Relaxed point defects in InF (Pbcm)

Each is one defect in a periodic cell, named by the atoms that it adds and removes. Nearby atoms may have rearranged, and its site needn't be the most stable one. Unless it was free, the lattice is the bulk crystal's, which may come from another functional.

One interstitial Cl atom (ClF32In32, charge -1), loosely relaxed in r2SCAN+rVV10:
65
Lattice="-5.9261 0 9.2827 5.9261 0 9.2827 -5.9261 10.9169 0" pbc="T T T"
In -1.44 2.743 1.155
F -2.497 2.029 3.246
In -1.368 5.391 3.22
F -3.631 4.83 3.306
F -2.213 7.632 3.293
F -3.654 10.347 3.361
In -4.441 8.109 3.523
In -7.359 10.892 3.54
In -1.449 2.798 5.611
F -3.786 3.283 5.729
F -3.556 8.887 5.707
In 1.311 0.096 5.758
F -2.386 0.481 5.76
Cl -2.202 6.031 5.84
In -7.313 8.278 5.834
In -4.896 5.396 5.9
In -1.257 8.565 5.86
F -0.072 4.155 7.13
F -2.297 2.24 8.011
F 3.719 2.224 8.009
F -3.692 10.399 8.009
In 4.511 0.044 8.108
In -1.398 0.056 8.052
In 1.351 2.584 8.094
In -4.562 2.674 8.117
F -3.809 4.849 8.117
F 2.29 4.858 8.066
In -7.37 5.433 8.142
F -8.258 7.632 8.075
F -2.229 7.994 8.133
In -4.473 8.207 8.1
F -9.579 10.374 8.084
In -1.405 5.56 8.548
F 3.583 0.586 10.252
F 2.264 3.329 10.322
F -8.27 6.113 10.341
In -4.6 0.071 10.434
In 1.311 0.102 10.443
F -2.344 0.702 10.371
In -1.43 2.875 10.402
F -3.681 3.39 10.402
In -4.695 5.559 10.393
In -7.29 8.319 10.394
F -9.537 8.831 10.363
F -3.639 8.903 10.368
In 1.338 5.486 10.452
In -1.394 8.395 10.502
F -2.575 6.352 10.695
In -1.423 0.049 12.687
F -2.339 2.216 12.676
In -4.618 2.748 12.748
In 1.262 2.73 12.723
F -3.707 4.884 12.71
In -1.498 5.499 12.711
F -3.682 10.32 12.749
In -4.589 8.129 12.795
F -2.311 7.714 12.92
In 1.314 0.073 15.041
F -2.365 0.695 14.98
In -1.459 2.849 15.035
F -3.698 3.371 15.024
F -2.197 6.058 15.094
F -3.653 8.827 15.098
In -4.572 5.627 15.159
In -4.563 8.197 17.418

One interstitial Cl atom (ClF32In32, charge +1), loosely relaxed in r2SCAN+rVV10:
65
Lattice="-5.9261 0 9.2827 5.9261 0 9.2827 -5.9261 10.9169 0" pbc="T T T"
In -1.428 2.901 1.165
F -3.471 4.925 3.16
F -2.264 2.208 3.307
In -1.331 0.094 3.392
F -2.194 7.586 3.431
F -3.531 10.344 3.5
In -1.311 5.419 3.65
In -4.467 7.915 3.674
F -2.204 0.635 5.611
F -3.613 3.195 5.678
Cl -4.88 5.982 5.656
In -7.276 8.376 5.661
In 1.367 0.036 5.846
F -1.82 6.228 5.776
In -1.268 8.412 5.796
F -3.568 8.792 5.769
In -1.385 2.784 5.886
In -5.203 3.95 7.056
F 3.629 2.246 7.973
F 2.358 4.971 8
In -1.361 5.438 7.955
F -8.147 7.716 8.004
In -4.472 8.033 7.975
F -9.575 10.561 7.981
In 4.542 0.061 8.064
In 1.372 2.78 8.127
In -7.408 5.634 8.128
F -2.188 7.64 8.081
F -3.557 10.379 8.073
F -2.379 2.039 8.22
F -3.572 4.997 8.208
In -7.268 10.824 8.163
In -4.578 1.852 8.831
F 2.308 3.403 10.246
F -8.185 6.171 10.198
In 1.454 0.053 10.329
F 3.678 0.68 10.336
In -1.311 8.238 10.34
F -9.517 8.937 10.345
In -1.323 2.842 10.353
F -3.643 3.291 10.45
In -4.505 5.564 10.394
In 1.407 5.655 10.421
F -2.275 6.12 10.463
In -7.251 8.292 10.518
F -3.53 8.843 10.453
F -2.258 0.616 10.581
In -10.419 10.843 10.925
In -1.214 0.012 12.675
In 1.411 2.906 12.736
F -3.621 4.9 12.727
In -1.345 5.428 12.659
In -4.461 8.21 12.662
F -3.507 10.413 12.696
In -4.577 2.804 12.762
F -2.226 7.641 12.775
F -2.282 2.198 12.868
In 1.444 0.162 14.905
In -1.545 2.728 14.933
F -3.634 3.393 14.998
In -4.441 5.671 15.038
F -3.589 8.906 15.009
F -2.285 0.647 15.09
F -2.173 6.135 15.121
In -4.516 8.331 17.335

One interstitial Cl atom (ClF32In32, atomic moments summing to 0.7 μB), loosely relaxed in r2SCAN+rVV10:
65
Lattice="-5.9261 0 9.2827 5.9261 0 9.2827 -5.9261 10.9169 0" pbc="T T T"
In -1.402 2.897 1.163
F -3.499 4.939 3.18
F -2.266 2.218 3.296
F -2.203 7.589 3.44
In -1.357 0.085 3.461
F -3.536 10.332 3.482
In -4.469 7.934 3.644
In -1.332 5.411 3.668
F -3.537 3.292 5.622
F -2.243 0.667 5.653
Cl -4.94 6.06 5.661
In -7.283 8.388 5.664
In 1.377 0.027 5.833
F -1.846 6.234 5.79
In -1.265 8.423 5.786
F -3.563 8.797 5.768
In -1.352 2.782 5.946
In -5.12 3.997 7.063
F -9.514 10.435 7.938
F 3.666 2.237 7.991
F 2.355 4.957 7.992
In -1.312 5.503 7.97
F -8.191 7.751 7.977
In -4.473 8.054 7.996
In 4.572 0.031 8.093
In 1.408 2.762 8.125
In -7.396 5.664 8.13
F -2.183 7.686 8.099
F -3.558 10.396 8.077
F -2.353 2.052 8.178
F -3.513 5.123 8.213
In -7.267 10.819 8.197
In -4.584 1.874 8.837
F -8.225 6.178 10.216
In 1.464 0.065 10.339
F 3.694 0.687 10.333
In -1.317 2.817 10.349
F 2.334 3.402 10.253
F -9.453 8.86 10.312
F -3.613 3.316 10.444
In -4.504 5.554 10.394
In 1.378 5.629 10.44
In -1.282 8.238 10.385
F -2.295 0.61 10.522
F -2.284 6.125 10.492
In -7.223 8.264 10.522
F -3.496 8.866 10.466
In -10.563 10.707 10.867
In -1.28 0.015 12.62
In -4.584 2.759 12.741
F -3.629 4.876 12.738
In -1.354 5.405 12.66
In -4.463 8.21 12.672
F -3.575 10.435 12.707
F -2.319 2.174 12.818
In 1.423 2.895 12.761
F -2.222 7.639 12.775
In 1.42 0.149 14.947
In -1.518 2.727 14.922
F -3.651 3.357 15.005
In -4.443 5.631 15.033
F -3.613 8.884 14.959
F -2.296 0.635 15.082
F -2.198 6.153 15.086
In -4.517 8.307 17.348

One interstitial Cl atom (ClF32In32, charge +1), loosely relaxed in HSE06:
65
Lattice="-5.9261 0 9.2827 5.9261 0 9.2827 -5.9261 10.9169 0" pbc="T T T"
In -1.42 2.894 1.169
F -3.468 4.918 3.168
F -2.261 2.208 3.305
In -1.33 0.102 3.395
F -2.204 7.577 3.412
F -3.539 10.377 3.475
In -1.302 5.418 3.636
In -4.496 7.921 3.676
F -2.2 0.63 5.612
F -3.62 3.185 5.703
Cl -4.91 5.972 5.66
In -7.288 8.378 5.665
In 1.346 0.039 5.838
F -1.801 6.223 5.766
In -1.248 8.411 5.781
F -3.557 8.802 5.754
In -1.375 2.771 5.889
In -5.233 3.959 7.044
F 3.626 2.244 7.973
F 2.358 4.978 7.993
In -1.36 5.448 7.958
F -8.147 7.703 8.007
In -4.496 8.041 7.964
F -9.558 10.55 7.992
In 4.548 0.067 8.077
In 1.375 2.779 8.13
In -7.407 5.627 8.112
F -2.2 7.635 8.08
F -3.557 10.407 8.075
F -2.371 2.043 8.239
F -3.578 4.985 8.187
In -7.246 10.822 8.167
In -4.557 1.895 8.849
F 2.319 3.391 10.237
F -8.184 6.156 10.184
In 1.456 0.044 10.333
F 3.674 0.673 10.336
In -1.278 2.854 10.35
In -1.306 8.232 10.348
F -3.623 3.298 10.448
In -4.529 5.562 10.385
In 1.389 5.64 10.427
F -9.534 8.93 10.356
F -2.291 6.12 10.463
In -7.224 8.272 10.515
F -3.523 8.844 10.454
F -2.233 0.598 10.579
In -10.406 10.842 10.896
In -1.189 0.019 12.662
F -3.628 4.914 12.726
In -1.346 5.437 12.662
In -4.464 8.227 12.668
F -3.494 10.417 12.698
In -4.598 2.822 12.769
In 1.402 2.905 12.751
F -2.237 7.646 12.785
F -2.267 2.21 12.879
In 1.438 0.153 14.934
In -1.537 2.716 14.938
F -3.616 3.381 14.996
In -4.459 5.668 15.042
F -3.6 8.885 15.014
F -2.287 0.655 15.092
F -2.193 6.135 15.121
In -4.542 8.336 17.342

One interstitial Cl atom (ClF32In32, atomic moments summing to 0.7 μB), loosely relaxed in HSE06:
65
Lattice="-5.9261 0 9.2827 5.9261 0 9.2827 -5.9261 10.9169 0" pbc="T T T"
In -1.395 2.891 1.165
F -3.493 4.929 3.193
F -2.266 2.226 3.284
F -2.209 7.58 3.422
F -3.546 10.369 3.434
In -1.353 0.104 3.477
In -1.318 5.408 3.649
In -4.487 7.95 3.648
F -2.255 0.675 5.648
F -3.545 3.29 5.649
Cl -4.973 6.052 5.661
In -7.299 8.391 5.672
F -3.545 8.808 5.744
In 1.357 0.027 5.834
F -1.817 6.231 5.779
In -1.239 8.423 5.772
In -1.343 2.778 5.958
In -5.142 4.017 7.064
F -9.495 10.409 7.944
F 3.667 2.234 7.989
F 2.351 4.961 7.984
In -1.301 5.529 7.98
F -8.202 7.738 7.972
In -4.499 8.062 7.992
In 4.576 0.036 8.113
In 1.418 2.762 8.128
In -7.405 5.657 8.12
F -2.193 7.696 8.097
F -3.556 10.419 8.079
F -2.347 2.064 8.182
F -3.508 5.125 8.188
In -7.246 10.818 8.215
In -4.567 1.915 8.878
F 2.351 3.39 10.243
F -8.231 6.163 10.204
F 3.688 0.687 10.329
In -1.256 2.835 10.341
F -9.441 8.842 10.319
In 1.462 0.052 10.351
F -3.575 3.329 10.439
In -4.54 5.548 10.386
In -1.272 8.225 10.4
F -2.251 0.609 10.498
In 1.359 5.611 10.456
F -2.312 6.123 10.494
In -7.194 8.238 10.52
F -3.481 8.864 10.466
In -10.604 10.678 10.824
In -1.272 0.024 12.596
F -3.643 4.889 12.735
In -1.362 5.408 12.665
In -4.47 8.224 12.681
F -3.556 10.436 12.707
F -2.302 2.184 12.826
In -4.59 2.761 12.752
In 1.413 2.892 12.777
F -2.231 7.646 12.782
In -1.506 2.699 14.933
In 1.399 0.138 14.979
F -3.624 3.345 14.999
In -4.47 5.617 15.038
F -3.631 8.867 14.953
F -2.302 0.632 15.082
F -2.228 6.153 15.083
In -4.538 8.304 17.365

One interstitial Cl atom (ClF32In32, charge -1), relaxed in HSE06:
65
Lattice="-5.9261 0 9.2827 5.9261 0 9.2827 -5.9261 10.9169 0" pbc="T T T"
In -1.422 2.745 1.176
F -2.51 2.037 3.254
F -3.618 4.847 3.309
In -1.333 5.404 3.26
F -2.237 7.631 3.304
F -3.656 10.36 3.351
In -4.475 8.122 3.548
In -7.359 10.882 3.544
In -1.44 2.794 5.601
F -2.397 0.477 5.747
F -3.792 3.286 5.713
F -3.567 8.881 5.69
In 1.307 0.104 5.775
In -7.322 8.256 5.821
In -4.914 5.408 5.909
Cl -2.191 6.015 5.855
In -1.26 8.565 5.878
F -0.061 4.136 7.137
F -2.302 2.241 8.011
F 3.745 2.229 8.006
F -3.702 10.405 7.994
In -1.404 0.056 8.05
In 4.528 0.055 8.118
In 1.344 2.581 8.115
In -4.565 2.674 8.118
F -3.84 4.858 8.115
F 2.305 4.891 8.057
F -8.274 7.621 8.07
F -2.249 8.021 8.135
In -4.49 8.222 8.102
F -9.585 10.375 8.071
In -7.372 5.437 8.158
In -1.337 5.588 8.526
F 3.573 0.591 10.243
F 2.285 3.351 10.313
F -9.537 8.821 10.349
In -4.609 0.059 10.448
In 1.291 0.086 10.444
F -2.343 0.695 10.365
In -1.425 2.845 10.401
F -3.669 3.383 10.386
In -4.71 5.547 10.377
F -8.25 6.089 10.356
In -7.288 8.315 10.414
F -3.648 8.897 10.363
In 1.358 5.497 10.491
In -1.396 8.392 10.476
F -2.578 6.324 10.658
In -1.419 0.055 12.701
F -2.321 2.219 12.657
In 1.239 2.746 12.743
In -4.594 2.758 12.735
F -3.688 4.887 12.705
In -1.486 5.502 12.693
F -3.69 10.328 12.74
In -4.6 8.134 12.817
F -2.327 7.705 12.905
F -2.369 0.702 14.973
In -1.45 2.844 15.049
F -3.678 3.368 15.011
In 1.305 0.062 15.054
F -2.189 6.048 15.076
F -3.667 8.813 15.085
In -4.566 5.604 15.16
In -4.568 8.206 17.433
